Relaxed structures: Pnma Nb2C(100) on Fm-3m Au(111)

5 cells of Nb2C(100) on 10 of Au(111), with [021] along [2-31]; the film is strained by −0.1% and −4.4% in the plane and +1.9% along its normal. The learned potential PET-MAD placed the film on the substrate, for up to three pairs of terminations. DFT then relaxed up to 6 Å on each side of the interface, with the rest of the substrate held and the rest of the film rigid, and the same atoms of each slab alone.

The interface (50 Au, 30 C and 60 Nb atoms), relaxed in r2SCAN+rVV10:
140
Lattice="-1.4537 7.5535 0 -8.722 -5.0357 0 0 0 40.32" pbc="T T F"
Au -8.721 -3.36 6.533
Au -7.267 -0.842 6.533
Au -4.36 -0.842 6.533
Au -8.721 1.676 6.533
Au -5.813 1.676 6.533
Au -2.906 1.676 6.533
Au -7.267 4.194 6.533
Au -4.36 4.194 6.533
Au -1.452 4.194 6.533
Au -2.906 6.711 6.533
Au -7.268 -2.522 8.961
Au -8.722 -0.004 8.961
Au -5.815 -0.004 8.961
Au -2.907 -0.004 8.961
Au -7.268 2.514 8.961
Au -4.361 2.514 8.961
Au -1.454 2.514 8.961
Au -5.814 5.032 8.961
Au -2.907 5.032 8.961
Au -1.454 7.549 8.961
Au -7.268 -4.196 11.332
Au -8.722 -1.679 11.332
Au -5.815 -1.679 11.332
Au -2.907 -1.679 11.332
Au -7.268 0.839 11.332
Au -4.361 0.839 11.332
Au -1.454 0.839 11.332
Au -5.815 3.357 11.332
Au -2.907 3.357 11.332
Au -1.454 5.875 11.332
Au -4.442 -0.851 13.604
Au -7.175 4.216 13.638
Au -1.453 4.207 13.632
Au -8.689 -3.393 13.667
Au -1.449 -0.833 13.726
Au -2.834 1.64 13.713
Au -8.749 1.669 13.742
Au -5.844 1.656 13.742
Au -4.35 4.192 13.79
Au -7.286 -0.862 13.908
Au -6.965 -3.912 15.918
Au -3.269 -0.289 15.948
Au -9.053 -1.806 15.955
Au -4.267 2.32 15.994
Au -2.694 5.085 16.018
Au -7.333 1.058 16.145
Au -5.542 4.588 16.635
Au -6.128 -1.22 16.717
Au -1.852 1.568 17.477
Au -9.747 1.94 17.482
Nb -7.921 -2.83 18.34
Nb -4.764 0.69 18.272
Nb -7.042 2.74 18.29
Nb -1.533 4.172 18.37
Nb -3.909 6.125 18.377
C -6.021 -3 19.241
C -8.358 -0.962 19.213
C -2.867 0.491 19.179
C -5.123 2.545 19.158
C -1.982 6.058 19.237
Nb -6.365 -1.041 19.973
Nb -0.862 0.462 20.039
Nb -8.7 0.96 20.046
Nb -3.167 2.46 20.023
Nb -5.489 4.463 20.015
Nb -6.825 -3.836 21.131
Nb -9.146 -1.821 21.142
Nb -3.639 -0.312 21.131
Nb -5.961 1.7 21.105
Nb -2.764 5.22 21.154
C -8.812 -3.774 21.986
C -5.616 -0.241 21.963
C -7.93 1.77 21.987
C -2.417 3.275 21.985
C -4.749 5.297 21.98
Nb -5.264 -2.184 22.831
Nb -7.577 -0.176 22.837
Nb -2.066 1.334 22.839
Nb -9.907 1.835 22.843
Nb -4.397 3.349 22.838
Nb -8.054 -2.933 23.88
Nb -2.53 -1.422 23.88
Nb -4.856 0.592 23.88
Nb -7.181 2.606 23.88
Nb -1.657 4.117 23.88
C -4.505 -1.338 24.75
C -6.831 0.676 24.75
C -1.307 2.187 24.75
C -9.157 2.69 24.75
C -3.633 4.201 24.75
Nb -6.478 -1.252 25.642
Nb -0.954 0.258 25.642
Nb -8.804 0.762 25.642
Nb -3.28 2.273 25.642
Nb -5.606 4.287 25.642
Nb -9.242 -2.008 26.68
Nb -3.718 -0.498 26.68
Nb -6.044 1.517 26.68
Nb -8.37 3.531 26.68
Nb -2.846 5.042 26.68
C -7.268 -2.098 27.573
C -1.744 -0.587 27.573
C -9.594 -0.083 27.573
C -4.07 1.427 27.573
C -6.396 3.442 27.573
Nb -5.294 -2.187 28.446
Nb -7.619 -0.172 28.446
Nb -2.096 1.338 28.446
Nb -9.945 1.842 28.446
Nb -4.421 3.353 28.446
Nb -8.034 -2.979 29.471
Nb -4.836 0.546 29.471
Nb -7.162 2.561 29.471
Nb -1.638 4.071 29.471
Nb -3.964 6.086 29.471
C -6.065 -3.059 30.319
C -8.391 -1.045 30.319
C -2.867 0.465 30.319
C -5.193 2.48 30.319
C -1.995 6.005 30.319
Nb -6.415 -1.122 31.172
Nb -0.891 0.389 31.172
Nb -8.741 0.892 31.172
Nb -3.217 2.403 31.172
Nb -5.543 4.417 31.172
Nb -6.817 -3.869 32.27
Nb -9.143 -1.855 32.27
Nb -3.619 -0.344 32.27
Nb -5.945 1.67 32.27
Nb -2.746 5.195 32.27
C -8.795 -3.794 33.177
C -5.597 -0.269 33.177
C -7.922 1.745 33.177
C -2.399 3.256 33.177
C -4.724 5.27 33.177
Nb -5.247 -2.204 33.778
Nb -7.573 -0.19 33.778
Nb -2.049 1.32 33.778
Nb -9.899 1.824 33.778
Nb -4.375 3.335 33.778

The strained slab of Pnma Nb2C(100) alone (30 C and 60 Nb atoms), relaxed in r2SCAN+rVV10:
90
Lattice="-1.4537 7.5535 0 -8.722 -5.0357 0 0 0 28.8" pbc="T T F"
Nb -8.032 -2.95 6.714
Nb -2.507 -1.439 6.714
Nb -4.833 0.575 6.714
Nb -7.159 2.589 6.714
Nb -1.635 4.101 6.714
C -6.042 -3.009 7.34
C -8.367 -0.994 7.34
C -2.843 0.516 7.34
C -5.169 2.53 7.34
C -1.971 6.056 7.34
Nb -6.397 -1.077 8.246
Nb -0.873 0.434 8.246
Nb -8.723 0.937 8.246
Nb -3.199 2.448 8.245
Nb -5.525 4.462 8.245
Nb -6.854 -3.831 9.364
Nb -9.18 -1.817 9.364
Nb -3.656 -0.307 9.364
Nb -5.982 1.708 9.364
Nb -2.784 5.233 9.364
C -8.83 -3.762 10.219
C -5.632 -0.238 10.219
C -7.958 1.777 10.219
C -2.434 3.287 10.218
C -4.76 5.302 10.218
Nb -5.272 -2.174 11.076
Nb -7.598 -0.16 11.076
Nb -2.074 1.351 11.076
Nb -9.924 1.855 11.076
Nb -4.4 3.365 11.076
Nb -8.067 -2.918 12.118
Nb -2.543 -1.407 12.118
Nb -4.869 0.607 12.118
Nb -7.195 2.621 12.118
Nb -1.671 4.132 12.118
C -4.518 -1.324 12.988
C -6.844 0.69 12.988
C -1.32 2.201 12.988
C -9.17 2.705 12.988
C -3.646 4.215 12.988
Nb -6.492 -1.238 13.88
Nb -0.968 0.273 13.88
Nb -8.818 0.777 13.88
Nb -3.293 2.287 13.88
Nb -5.619 4.302 13.88
Nb -9.256 -1.994 14.918
Nb -3.732 -0.483 14.918
Nb -6.058 1.531 14.918
Nb -8.383 3.546 14.918
Nb -2.859 5.056 14.918
C -7.282 -2.083 15.811
C -1.758 -0.572 15.811
C -9.608 -0.069 15.811
C -4.084 1.442 15.811
C -6.41 3.456 15.811
Nb -5.307 -2.172 16.684
Nb -7.633 -0.158 16.684
Nb -2.109 1.353 16.684
Nb -9.959 1.856 16.684
Nb -4.435 3.367 16.684
Nb -8.047 -2.964 17.709
Nb -2.524 -1.453 17.709
Nb -4.849 0.561 17.709
Nb -7.175 2.575 17.709
Nb -1.651 4.086 17.709
C -6.079 -3.045 18.557
C -8.404 -1.031 18.557
C -2.881 0.48 18.557
C -5.206 2.494 18.557
C -2.008 6.019 18.557
Nb -6.428 -1.107 19.41
Nb -0.904 0.404 19.41
Nb -8.754 0.907 19.41
Nb -3.23 2.418 19.41
Nb -5.556 4.432 19.41
Nb -6.83 -3.854 20.508
Nb -9.156 -1.84 20.508
Nb -3.632 -0.329 20.508
Nb -5.958 1.685 20.508
Nb -2.76 5.21 20.508
C -8.808 -3.78 21.415
C -5.61 -0.255 21.415
C -7.936 1.76 21.415
C -2.412 3.27 21.415
C -4.738 5.285 21.415
Nb -5.261 -2.19 22.016
Nb -7.587 -0.176 22.016
Nb -2.063 1.335 22.016
Nb -9.913 1.839 22.016
Nb -4.389 3.349 22.016

The interface (50 Au, 30 C and 60 Nb atoms), relaxed in r2SCAN+rVV10:
140
Lattice="-1.4537 7.5535 0 -8.722 -5.0357 0 0 0 40.32" pbc="T T F"
Au -8.721 -3.36 6.548
Au -7.267 -0.842 6.548
Au -4.36 -0.842 6.548
Au -8.721 1.676 6.548
Au -5.813 1.676 6.548
Au -2.906 1.676 6.548
Au -7.267 4.194 6.548
Au -4.36 4.194 6.548
Au -1.452 4.194 6.548
Au -2.906 6.711 6.548
Au -7.268 -2.522 8.976
Au -8.722 -0.004 8.976
Au -5.815 -0.004 8.976
Au -2.907 -0.004 8.976
Au -7.268 2.514 8.976
Au -4.361 2.514 8.976
Au -1.454 2.514 8.976
Au -5.814 5.032 8.976
Au -2.907 5.032 8.976
Au -1.454 7.549 8.976
Au -7.268 -4.196 11.348
Au -8.722 -1.679 11.348
Au -5.815 -1.679 11.348
Au -2.907 -1.679 11.348
Au -7.268 0.839 11.348
Au -4.361 0.839 11.348
Au -1.454 0.839 11.348
Au -5.815 3.357 11.348
Au -2.907 3.357 11.348
Au -1.454 5.875 11.348
Au -5.914 -3.384 13.594
Au -8.629 1.672 13.637
Au -7.272 -0.86 13.741
Au -5.768 1.722 13.693
Au -2.894 1.668 13.66
Au -2.875 6.651 13.742
Au -8.761 -3.406 13.759
Au -4.386 -0.817 13.848
Au -1.442 4.16 13.815
Au -4.363 4.272 13.78
Au -1.576 0.797 16.004
Au -9.733 1.142 16.006
Au -4.299 2.525 15.982
Au -6.324 4.721 15.956
Au -6.892 0.715 16.053
Au -7.784 -2.258 16.172
Au -3.694 5.492 16.642
Au -4.324 -0.168 16.716
Au -1.629 3.583 16.753
Au -7.96 3.023 17.437
Nb -6.074 -1.831 18.28
Nb -8.458 0.046 18.294
Nb -2.942 1.628 18.327
Nb -5.266 3.624 18.336
Nb -2.12 7.134 18.373
C -4.233 -2.068 19.24
C -6.565 -0.006 19.204
C -1.03 1.464 19.21
C -8.906 1.946 19.185
C -3.369 3.482 19.232
Nb -7.79 -3.615 19.999
Nb -4.585 -0.094 19.997
Nb -6.915 1.897 20.019
Nb -1.393 3.417 19.996
Nb -3.718 5.43 19.997
Nb -7.309 -0.895 21.082
Nb -1.797 0.625 21.097
Nb -9.648 1.12 21.095
Nb -4.125 2.636 21.098
Nb -6.445 4.66 21.098
C -8.517 -4.458 21.909
C -5.32 -0.928 21.921
C -7.653 1.076 21.916
C -2.126 2.598 21.921
C -4.451 4.61 21.926
Nb -8.878 -2.524 22.803
Nb -3.357 -1.016 22.809
Nb -5.686 1.002 22.806
Nb -8.008 3.014 22.805
Nb -2.48 4.53 22.797
Nb -6.109 -1.768 23.852
Nb -0.585 -0.257 23.852
Nb -8.435 0.246 23.852
Nb -2.911 1.757 23.852
Nb -5.237 3.771 23.852
C -8.081 -1.677 24.745
C -2.557 -0.166 24.745
C -4.882 1.848 24.745
C -7.208 3.862 24.745
C -1.684 5.373 24.745
Nb -7.729 -3.604 25.62
Nb -4.53 -0.079 25.62
Nb -6.856 1.936 25.62
Nb -1.332 3.446 25.62
Nb -3.658 5.46 25.62
Nb -4.991 -2.804 26.631
Nb -7.316 -0.789 26.631
Nb -1.793 0.721 26.631
Nb -9.642 1.225 26.631
Nb -4.118 2.736 26.631
C -6.966 -2.72 27.501
C -9.292 -0.706 27.501
C -3.768 0.805 27.501
C -6.094 2.819 27.501
C -2.896 6.344 27.501
Nb -8.939 -2.634 28.394
Nb -3.415 -1.123 28.394
Nb -5.741 0.891 28.394
Nb -8.067 2.906 28.394
Nb -2.543 4.416 28.394
Nb -6.179 -1.884 29.436
Nb -0.655 -0.373 29.436
Nb -8.505 0.131 29.436
Nb -2.981 1.641 29.436
Nb -5.307 3.655 29.436
C -4.208 -1.967 30.315
C -6.534 0.047 30.315
C -1.01 1.558 30.315
C -8.86 2.061 30.315
C -3.336 3.572 30.315
Nb -7.732 -3.529 31.127
Nb -4.534 -0.004 31.127
Nb -6.86 2.01 31.127
Nb -1.336 3.521 31.127
Nb -3.662 5.535 31.127
Nb -4.931 -2.802 32.221
Nb -7.257 -0.788 32.221
Nb -1.733 0.723 32.221
Nb -9.583 1.226 32.221
Nb -4.059 2.737 32.221
C -8.503 -4.387 33.12
C -5.305 -0.862 33.12
C -7.631 1.152 33.12
C -2.107 2.663 33.12
C -4.433 4.677 33.12
Nb -8.868 -2.443 33.749
Nb -3.344 -0.933 33.749
Nb -5.67 1.082 33.749
Nb -7.996 3.096 33.749
Nb -2.472 4.607 33.749

The strained slab of Pnma Nb2C(100) alone (30 C and 60 Nb atoms), relaxed in r2SCAN+rVV10:
90
Lattice="-1.4537 7.5535 0 -8.722 -5.0357 0 0 0 28.8" pbc="T T F"
Nb -6.236 -2.026 6.735
Nb -8.562 -0.012 6.735
Nb -3.038 1.499 6.735
Nb -5.364 3.513 6.735
Nb -2.166 7.038 6.735
C -4.256 -2.086 7.358
C -6.582 -0.072 7.358
C -1.058 1.439 7.358
C -8.907 1.942 7.358
C -3.383 3.453 7.358
Nb -7.834 -3.679 8.269
Nb -4.636 -0.154 8.269
Nb -6.962 1.86 8.269
Nb -1.438 3.371 8.269
Nb -3.764 5.385 8.269
Nb -7.339 -0.913 9.367
Nb -1.815 0.598 9.367
Nb -9.665 1.102 9.367
Nb -4.141 2.612 9.367
Nb -6.467 4.627 9.367
C -8.541 -4.489 10.205
C -5.343 -0.964 10.205
C -7.669 1.051 10.205
C -2.145 2.561 10.205
C -4.471 4.575 10.205
Nb -8.893 -2.553 11.068
Nb -3.369 -1.043 11.068
Nb -5.694 0.972 11.068
Nb -8.02 2.986 11.068
Nb -2.496 4.497 11.068
Nb -6.133 -1.807 12.126
Nb -0.609 -0.296 12.126
Nb -8.459 0.207 12.126
Nb -2.935 1.718 12.126
Nb -5.261 3.732 12.126
C -8.104 -1.716 13.019
C -2.58 -0.205 13.019
C -4.906 1.809 13.019
C -7.232 3.823 13.019
C -1.708 5.334 13.019
Nb -7.752 -3.643 13.894
Nb -4.554 -0.118 13.894
Nb -6.88 1.896 13.894
Nb -1.356 3.407 13.894
Nb -3.682 5.421 13.894
Nb -5.014 -2.843 14.905
Nb -7.34 -0.829 14.905
Nb -1.816 0.682 14.905
Nb -9.666 1.186 14.905
Nb -4.142 2.696 14.905
C -6.989 -2.759 15.775
C -9.315 -0.745 15.775
C -3.791 0.766 15.775
C -6.117 2.78 15.775
C -2.919 6.305 15.775
Nb -8.963 -2.673 16.668
Nb -3.438 -1.162 16.668
Nb -5.764 0.852 16.668
Nb -8.09 2.866 16.668
Nb -2.566 4.377 16.668
Nb -6.202 -1.923 17.71
Nb -8.528 0.091 17.71
Nb -3.004 1.602 17.71
Nb -5.33 3.616 17.71
Nb -2.132 7.141 17.71
C -4.231 -2.007 18.589
C -6.557 0.008 18.589
C -1.033 1.518 18.589
C -8.883 2.022 18.589
C -3.359 3.533 18.589
Nb -7.756 -3.568 19.401
Nb -4.558 -0.043 19.401
Nb -6.883 1.971 19.401
Nb -1.36 3.482 19.401
Nb -3.685 5.496 19.401
Nb -4.955 -2.841 20.495
Nb -7.28 -0.827 20.495
Nb -1.756 0.684 20.495
Nb -9.606 1.187 20.495
Nb -4.082 2.698 20.495
C -8.527 -4.427 21.394
C -5.329 -0.902 21.394
C -7.654 1.113 21.394
C -2.13 2.623 21.394
C -4.456 4.638 21.394
Nb -8.892 -2.483 22.023
Nb -3.368 -0.972 22.023
Nb -5.694 1.042 22.023
Nb -8.02 3.057 22.023
Nb -2.496 4.567 22.023
